Cu2HfS3 (P21/m)

The starting structure is a guess, made by putting other elements into another crystal's structure, and relaxing or resizing it with learned potentials.

Method
r2SCAN: meta-GGA DFT (VASP), gave the structure
HSE06: hybrid DFT (VASP), at the r2SCAN geometry
PBEsol: plane-wave DFT (GPAW), relaxed for itself

Computing times, on virtual CPUs of a shared AMD EPYC server
Method | k-points | One run
r2SCAN (VASP) | 4×7×3 | not given
PBEsol (GPAW) | 4×7×3 | 2.7 min on 2 CPUs
MS2 (GPAW) | 4×7×3 | 8.8 min on 8 CPUs
B1WC (VASP) | 2×4×1 | not given
HSE06 (VASP) | 2×4×1 | not given
One run is the wall time to compute the 12-atom cell from scratch, at fixed geometry with those k-points, plus any analysis of its bands, orbitals and charges, which differs between methods.

The formation energy's elemental references include the S8 molecule. Optical values are for the mean permittivity over polarisations, from direct transitions, broadened by 0.1 eV or more, and lack excitons, local fields and phonons. They have a k-mesh of their own (6×10×4), which can leave them a few per cent off. For HSE06 they come from the transitions of r2SCAN, all moved by the difference between the direct gaps, which can jump by a few tenths of an eV where that gap changes its k-point or its bands. The onset of absorption is not the band gap. In tests on known crystals, it was typically 23% too low in PBEsol and 8% too low in r2SCAN, but 9% too high with the hybrid HSE06. In tests on transparent crystals, the index at 589 nm was typically 11% too high in PBEsol and 6% too high in r2SCAN, and 3 or 4% off with the hybrid HSE06.

Properties
Band gap (eV): r2SCAN gives 0.73, HSE06 gives 1.43, PBEsol gives 0.40
Formation energy (eV/atom): r2SCAN gives −1.048, PBEsol gives −0.923
Volume per atom (Å³): r2SCAN gives 18.97, PBEsol gives 18.45
Onset of strong absorption (10 per μm), in eV: r2SCAN gives 2.11, HSE06 gives 2.66, PBEsol gives 1.81
Reflectance at 589 nm (%): r2SCAN gives 33.8, HSE06 gives 27.8, PBEsol gives 38.9
Refractive index at 589 nm: r2SCAN gives 3.71, HSE06 gives 3.22, PBEsol gives 3.95

In r2SCAN the gap is indirect; the valence edge is mainly Cu d and S p; the conduction edge is mainly Hf d. mBJ in the program VASP has no result, as it failed a test of convergence.

Stability
At 0 K, the machine-learned potential PET-MAD-S 1.6 finds no imaginary vibration in a supercell of 48 atoms.

Structure
The crystal is monoclinic, P21/m (No. 11), with a = 6.151 Å, b = 3.673 Å, c = 10.103 Å, β = 94.3°. Its sites are S 2e (0.794, 1/4, 0.3724), 2e (0.276, 3/4, 0.2478), 2e (0.219, 1/4, 0.9465); Cu 2e (0.054, 3/4, 0.4134), 2e (0.358, 1/4, 0.7437); Hf 2e (0.012, 1/4, 0.1714).